Relaxed structures from a DFT study of these cases:
- an O vacancy near the interface of amorphous HfO2 on amorphous InGaZnO4
- an O vacancy with Mg in place of Hf beside it near the interface of amorphous HfO2 on amorphous InGaZnO4

They can include metastable forms and reference structures, such as a clean host or a free molecule. Learned potentials proposed many of the starting structures, and made any amorphous part.

A periodic cell (Ga20Hf39In20MgO159Zn20, charge -2), relaxed in HSE06:
259
Lattice="11 0 0 0 11 0 0 0 26.3517" pbc="T T T"
O 7.909 1.086 0.034
O 6.072 8.426 0.088
In 1.72 9.348 0.239
O 4.361 5.758 0.438
O 5.195 0.104 0.468
Ga 0.859 4.357 0.724
O 3.433 8.308 0.665
In 9.558 2.151 0.918
O 10.388 5.637 0.887
Zn 5.239 2.048 1.012
O 0.183 8.008 1.114
O 7.659 9.811 1.5
Zn 6.971 7.491 1.584
O 7.183 5.421 1.695
In 4.843 9.584 1.808
O 0.74 10.319 1.84
In 1.879 1.055 1.936
In 9.695 9.573 1.871
O 0.767 2.86 1.993
O 1.84 5.394 1.968
Zn 7.28 0.616 2.063
O 3.65 2.152 2.201
Ga 8.995 5.524 2.225
In 3.637 6.617 2.232
O 6.642 2.433 2.349
O 8.778 7.466 2.298
Ga 0.632 6.78 2.441
O 9.274 0.863 2.648
O 9.24 3.675 2.635
O 5.36 7.773 2.769
O 3.199 10.452 2.805
Zn 2.949 3.785 2.887
Zn 6.214 4.213 2.971
O 1.963 7.845 3.084
O 4.492 4.887 3.441
O 5.852 10.86 3.373
O 10.456 5.939 3.62
Ga 1.62 9.628 3.561
Zn 4.229 0.925 3.716
In 0.098 3.861 3.807
Zn 8.173 2.459 3.879
O 10.304 9.297 3.912
O 1.215 0.613 4.095
O 7.649 6.013 4.522
In 9.114 7.605 4.523
In 10.194 0.364 4.614
O 1.988 4.034 4.559
In 5.789 7.235 4.759
Ga 6.838 10.404 4.832
O 3.673 6.854 4.867
O 7.298 8.68 4.936
O 6.744 3.32 4.981
O 8.168 0.696 5.213
O 10.188 2.628 5.177
O 3.726 1.692 5.391
O 2.084 9.446 5.388
In 3.616 4.872 5.539
Ga 7.234 4.84 5.886
In 2.022 0.584 6.104
Zn 5.406 2.164 6.079
Ga 2.995 8.021 6.076
O 5.948 0.095 6.286
O 5.615 5.651 6.272
O 9.9 7.468 6.456
O 10.965 10.693 6.484
O 4.755 8.47 6.641
Zn 0.379 8.737 6.804
Ga 10.624 3.008 6.948
Ga 7.738 0.971 7.098
O 1.812 7.359 7.28
O 0.058 4.732 7.366
O 8.309 4.875 7.368
Ga 4.875 10.131 7.444
O 3.287 4.489 7.528
O 1.008 1.889 7.561
Ga 9.747 6.056 7.594
O 6.488 2.257 7.654
Zn 5.486 6.965 7.739
O 3.118 10.629 7.692
O 9.198 2.131 7.769
O 8.447 10.538 7.991
Zn 1.72 5.568 8.101
In 10.381 0.291 8.429
O 7.104 7.328 8.671
O 0.61 9.429 8.805
In 7.751 3.462 8.922
O 5.758 10.414 8.979
Zn 2.015 2.192 9.158
O 4.422 6.443 9.233
Ga 4.139 4.519 9.274
O 10.217 6.576 9.324
In 7.533 9.216 9.286
Ga 2.369 9.951 9.29
Zn 5.478 1.333 9.513
O 3.925 2.642 9.511
O 6.023 4.492 9.938
Ga 10.877 8.222 10.049
O 2.338 5.339 10.056
O 3.609 8.88 10.097
O 2.123 0.439 10.251
O 7.154 1.93 10.27
O 10.148 0.838 10.352
In 6.257 6.6 10.541
O 9.294 9.028 10.515
Ga 3.082 7.08 10.573
O 8.788 3.955 10.663
O 1.369 2.689 10.934
Ga 9.542 5.604 10.853
O 1.342 7.858 11.103
O 6.461 8.79 11.108
Ga 4.865 9.775 11.242
O 4.939 0.603 11.311
In 8.46 0.886 11.439
O 8.111 6.532 11.483
Zn 0.644 0.69 11.605
In 3.363 1.879 11.571
Zn 6.851 3.49 11.646
Ga 1.551 4.351 11.667
O 4.48 6.692 11.84
O 0.001 5.354 11.883
O 3.405 3.947 12.088
In 8.49 8.427 12.403
O 0.444 9.996 12.662
Ga 4.393 5.204 12.889
O 7.693 2.134 12.98
Ga 0.943 8.266 13.044
O 4.289 9.4 12.954
O 8.186 10.547 12.965
O 6.047 4.408 13.142
O 10.597 1.584 13.246
In 9.486 3.486 13.25
O 2.559 1.047 13.305
O 10.209 7.616 13.486
O 1.181 3.913 13.595
O 1.993 6.745 13.571
Zn 5.591 8.406 13.836
Mg 0.272 5.74 13.903
Zn 10.14 10.672 13.869
O 7.342 7.903 14.006
Zn 3.113 10.336 14.125
Hf 1.309 2.155 14.408
Hf 7.339 0.942 14.642
O 4.349 5.545 14.739
O 1.863 8.843 14.856
O 5.647 2.293 15.145
Zn 8.606 7.027 15.116
Hf 5.889 4.304 15.232
Hf 3.004 7.061 15.331
O 8.855 10.846 15.423
O 0.563 0.289 15.572
O 7.583 5.222 15.608
O 4.736 8.186 15.58
O 8.403 2.359 15.714
O 5.978 10.807 15.717
O 2.796 2.563 15.839
O 10.225 5.971 15.779
O 0.035 2.786 15.984
O 1.876 5.524 16.131
O 3.225 10.795 16.059
Hf 9.304 4.218 16.267
Hf 9.929 1.11 16.548
Hf 4.456 1.284 16.494
Hf 1.355 9.75 16.665
O 7.669 7.821 16.836
Hf 6.009 9.092 16.951
O 10.78 8.242 17.103
O 2.41 7.856 17.232
O 5.572 4.396 17.299
Hf 1.812 3.441 17.425
Hf 0.642 6.419 17.432
O 10.931 4.391 17.686
O 10.284 10.585 17.862
O 5.852 1.511 18.011
O 8.402 4.593 18.009
O 5.268 7.503 18.087
O 3.5 2.363 18.233
Hf 6.773 6.06 18.16
Hf 9.055 8.719 18.172
O 9.36 1.976 18.326
O 7.519 10.052 18.291
O 2.159 10.301 18.397
O 4.92 10.029 18.495
O 1.056 2.081 18.718
O 2.159 5.142 18.686
Hf 3.528 8.537 19.025
Hf 5.254 3.263 19.096
O 8.169 7.172 19.244
Hf 9.892 3.754 19.331
O 10.623 6.175 19.352
Hf 6.263 0.261 19.649
Hf 9.829 0.441 19.684
Hf 2.563 0.895 19.655
O 5.892 5.28 19.74
O 1.674 7.806 19.752
O 10.009 9.07 19.966
O 6.837 2.516 20.16
O 4.552 1.284 20.349
Hf 1.392 5.799 20.397
O 8.693 4.751 20.578
O 2.996 9.94 20.635
O 8.126 0.074 20.68
O 0.601 0.221 20.662
O 4.256 7.616 20.689
O 9.757 2.184 20.794
O 4.233 3.84 20.796
O 0.414 4.084 20.807
Hf 9.276 6.669 20.94
Hf 0.843 9.15 21.059
O 2.303 2.045 21.391
O 5.998 9.965 21.439
Hf 4.671 5.739 21.599
Hf 7.48 3.591 21.718
O 0.157 7.093 21.789
Hf 0.428 2.286 21.903
O 7.937 7.859 21.862
O 2.553 5.954 22.019
Hf 4.141 2.349 22.308
O 6.516 5.264 22.302
Hf 4.199 9.248 22.254
Hf 7.908 9.81 22.324
O 10.08 9.628 22.55
O 2.102 8.716 22.635
O 4.047 0.251 22.847
O 6.167 2.443 22.884
O 8.954 5.699 22.889
O 5.103 7.424 23.111
O 8.702 2.957 23.212
O 4.157 4.304 23.215
O 0.626 0.85 23.473
Hf 1.53 6.993 23.461
O 0.405 3.421 23.564
Hf 7.244 6.782 23.577
O 8.512 0.191 23.944
O 7.272 8.835 24.074
O 3.258 2.141 24.3
Hf 9.685 4.447 24.337
Hf 10.383 10.459 24.36
O 3.977 9.299 24.515
O 6.121 0.357 24.583
Hf 7.341 2.017 24.552
O 0.09 6.052 24.608
O 2.952 6.362 24.706
Hf 4.126 0.27 24.871
O 5.889 5.875 24.899
O 0.609 8.669 24.889
Hf 1.204 2.082 25.029
Hf 3.987 4.384 25.177
O 8.475 6.418 25.274
Hf 4.571 7.445 25.331
O 8.214 3.651 25.557
O 5.542 3.116 25.76
Hf 7.268 10.056 25.773
O 10.792 0.825 25.921
Hf 10.146 7.315 25.857
O 9.295 9.293 25.861
O 10.715 3.356 25.951
O 2.244 3.719 26.007
O 2.38 0.407 26.121
Zn 6.812 4.817 26.256

A periodic cell (Ga20Hf39In20MgO159Zn20, charge -2), relaxed in HSE06:
259
Lattice="11 0 0 0 11 0 0 0 26.3517" pbc="T T T"
O 7.896 1.069 0.027
O 6.077 8.42 0.089
In 1.724 9.346 0.241
O 4.372 5.752 0.448
O 5.191 0.099 0.464
Ga 0.876 4.367 0.725
O 3.437 8.304 0.671
In 9.521 2.187 0.892
O 10.397 5.645 0.899
Zn 5.246 2.044 1.01
O 0.186 8.017 1.118
O 7.654 9.809 1.507
Zn 6.983 7.511 1.599
O 7.189 5.435 1.71
In 4.841 9.59 1.815
O 0.744 10.327 1.839
In 1.878 1.066 1.934
In 9.698 9.592 1.871
O 0.798 2.886 2.004
O 1.851 5.412 1.964
Zn 7.287 0.619 2.064
O 3.659 2.156 2.195
Ga 9.002 5.539 2.238
In 3.644 6.621 2.243
O 6.659 2.446 2.329
O 8.791 7.481 2.305
Ga 0.637 6.789 2.443
O 9.279 0.876 2.63
O 9.249 3.686 2.631
O 5.367 7.784 2.773
O 3.2 10.461 2.807
Zn 2.944 3.784 2.886
Zn 6.212 4.218 2.968
O 1.964 7.856 3.09
O 4.49 4.887 3.44
O 5.854 10.876 3.369
O 10.462 5.952 3.63
Ga 1.617 9.64 3.558
Zn 4.228 0.936 3.717
In 0.103 3.875 3.807
Zn 8.18 2.476 3.872
O 10.312 9.318 3.915
O 1.219 0.637 4.087
O 7.663 6.036 4.53
In 9.127 7.625 4.533
In 10.199 0.388 4.607
O 1.991 4.051 4.561
In 5.802 7.257 4.763
Ga 6.846 10.428 4.827
O 3.685 6.87 4.858
O 7.31 8.705 4.936
O 6.747 3.339 4.969
O 8.173 0.725 5.204
O 10.182 2.65 5.175
O 3.73 1.717 5.387
O 2.086 9.467 5.383
In 3.624 4.886 5.531
Ga 7.241 4.853 5.883
In 2.024 0.611 6.098
Zn 5.411 2.184 6.078
Ga 3.003 8.04 6.062
O 5.949 0.125 6.271
O 5.623 5.667 6.268
O 9.9 7.498 6.476
O 10.972 10.729 6.479
O 4.766 8.487 6.629
Zn 0.388 8.772 6.789
Ga 10.627 3.039 6.942
Ga 7.752 1.005 7.091
O 1.816 7.39 7.266
O 0.056 4.765 7.354
O 8.314 4.887 7.365
Ga 4.876 10.153 7.424
O 1.011 1.924 7.549
O 3.291 4.513 7.519
O 6.504 2.288 7.65
Ga 9.739 6.077 7.606
Zn 5.51 6.985 7.73
O 3.122 10.646 7.677
O 9.214 2.158 7.784
O 8.466 10.569 7.968
Zn 1.721 5.598 8.074
In 10.392 0.327 8.436
O 7.134 7.335 8.656
O 0.608 9.465 8.79
In 7.774 3.496 8.937
O 5.78 10.435 8.946
Zn 2.025 2.258 9.134
O 4.437 6.462 9.214
In 7.537 9.24 9.243
Ga 4.155 4.552 9.263
O 10.206 6.577 9.345
Ga 2.368 9.994 9.286
Zn 5.503 1.357 9.492
O 3.943 2.686 9.489
O 6.053 4.528 9.934
O 2.304 5.405 10.02
Ga 10.836 8.245 9.995
O 3.601 8.913 10.092
O 2.119 0.511 10.198
O 7.171 1.967 10.271
O 10.151 0.796 10.393
In 6.291 6.616 10.54
Ga 3.102 7.106 10.531
O 9.28 9.08 10.495
O 8.827 3.994 10.68
O 1.351 2.756 10.905
Ga 9.577 5.634 10.928
O 1.31 7.878 11.033
O 6.454 8.791 11.06
O 4.914 0.621 11.247
Ga 4.873 9.796 11.242
In 8.45 0.894 11.459
In 3.387 1.961 11.542
O 8.145 6.584 11.525
Zn 0.683 0.724 11.589
Ga 1.546 4.419 11.641
Zn 6.887 3.514 11.662
O 4.497 6.731 11.809
O 3.409 4.046 11.984
O 0.018 5.449 12.025
In 8.373 8.537 12.385
O 1.179 10.144 12.783
Ga 4.398 5.25 12.865
Ga 1.058 8.283 12.915
O 7.836 10.583 12.905
O 7.748 2.182 12.982
O 4.311 9.429 12.954
O 6.017 4.396 13.134
O 10.659 1.42 13.259
In 9.556 3.42 13.278
O 2.814 1.261 13.388
O 10.238 8.427 13.426
O 2.029 6.766 13.502
O 1.259 3.809 13.571
Zn 5.598 8.493 13.889
Zn 2.929 10.35 13.921
Zn 10.454 10.383 13.94
O 7.321 7.864 14.002
Mg 0.573 5.548 14.163
Hf 1.349 2.078 14.419
Hf 7.33 0.859 14.573
O 4.306 5.508 14.724
O 1.885 8.748 14.931
O 5.614 2.243 15.129
Hf 5.829 4.243 15.222
Zn 8.45 6.951 15.186
Hf 3.031 7.083 15.332
O 8.872 10.813 15.32
O 0.531 0.186 15.599
O 7.546 5.125 15.555
O 4.765 8.145 15.61
O 8.393 2.311 15.701
O 10.141 5.965 15.691
O 5.978 10.765 15.73
O 2.769 2.539 15.904
O 0.045 2.706 16.001
O 1.738 5.589 15.958
O 3.187 10.762 16.001
Hf 9.26 4.164 16.251
Hf 9.878 1.058 16.518
Hf 4.437 1.226 16.472
Hf 1.429 9.695 16.659
O 7.641 7.784 16.867
Hf 5.994 9.082 16.994
O 10.768 8.227 17.154
O 5.539 4.366 17.308
O 2.434 7.782 17.271
Hf 0.624 6.403 17.409
Hf 1.737 3.326 17.477
O 10.9 4.388 17.624
O 10.127 10.582 17.932
O 5.813 1.481 18.01
O 8.373 4.636 17.986
O 5.238 7.491 18.128
Hf 6.73 6.041 18.201
Hf 9.031 8.694 18.219
O 9.357 2.065 18.284
O 3.446 2.298 18.282
O 7.449 9.996 18.312
O 2.152 10.26 18.416
O 4.873 10.026 18.506
O 2.113 5.113 18.61
O 0.988 1.991 18.762
Hf 5.212 3.224 19.098
Hf 3.523 8.506 19.055
Hf 9.866 3.862 19.33
O 10.609 6.088 19.348
O 8.112 7.145 19.261
Hf 6.249 0.24 19.654
Hf 9.818 0.593 19.663
Hf 2.56 0.836 19.694
O 5.852 5.245 19.767
O 1.667 7.774 19.764
O 9.995 8.79 20.03
O 6.819 2.49 20.147
O 4.542 1.259 20.373
Hf 1.409 5.781 20.382
O 8.164 0.046 20.643
O 8.655 4.804 20.585
O 0.534 0.181 20.668
O 4.254 7.597 20.721
O 2.981 9.919 20.66
O 9.695 2.285 20.815
O 4.189 3.816 20.799
O 0.444 4.067 20.785
Hf 9.283 6.739 20.938
Hf 0.805 9.111 21.081
O 2.28 2.002 21.411
O 6.001 9.972 21.444
Hf 4.677 5.705 21.618
Hf 7.495 3.568 21.701
O 0.189 7.037 21.799
Hf 0.411 2.307 21.91
O 7.894 7.861 21.866
O 2.56 5.917 22.016
Hf 4.134 2.328 22.313
O 6.526 5.233 22.319
Hf 4.193 9.228 22.273
Hf 7.905 9.809 22.328
O 2.099 8.686 22.643
O 10.08 9.587 22.563
O 4.039 0.23 22.854
O 6.166 2.422 22.865
O 8.977 5.736 22.902
O 5.111 7.413 23.129
O 8.678 2.987 23.246
O 4.17 4.285 23.223
O 0.605 0.858 23.472
Hf 1.542 6.958 23.46
O 0.4 3.436 23.56
Hf 7.25 6.77 23.578
O 8.514 0.193 23.927
O 7.29 8.828 24.082
O 3.254 2.126 24.299
Hf 9.676 4.468 24.359
Hf 10.376 10.46 24.365
O 3.971 9.284 24.524
O 6.118 0.347 24.577
Hf 7.312 2.025 24.564
O 0.104 6.05 24.633
O 2.97 6.337 24.707
Hf 4.121 0.259 24.876
O 5.899 5.861 24.908
O 0.607 8.672 24.897
Hf 1.201 2.082 25.029
Hf 4.002 4.378 25.185
O 8.486 6.382 25.29
Hf 4.579 7.433 25.343
O 8.238 3.625 25.617
O 5.562 3.095 25.741
Hf 7.263 10.052 25.776
O 10.78 0.837 25.92
Hf 10.151 7.321 25.866
O 9.292 9.296 25.869
O 10.734 3.369 25.952
O 2.259 3.712 26.009
O 2.372 0.406 26.119
Zn 6.843 4.834 26.267
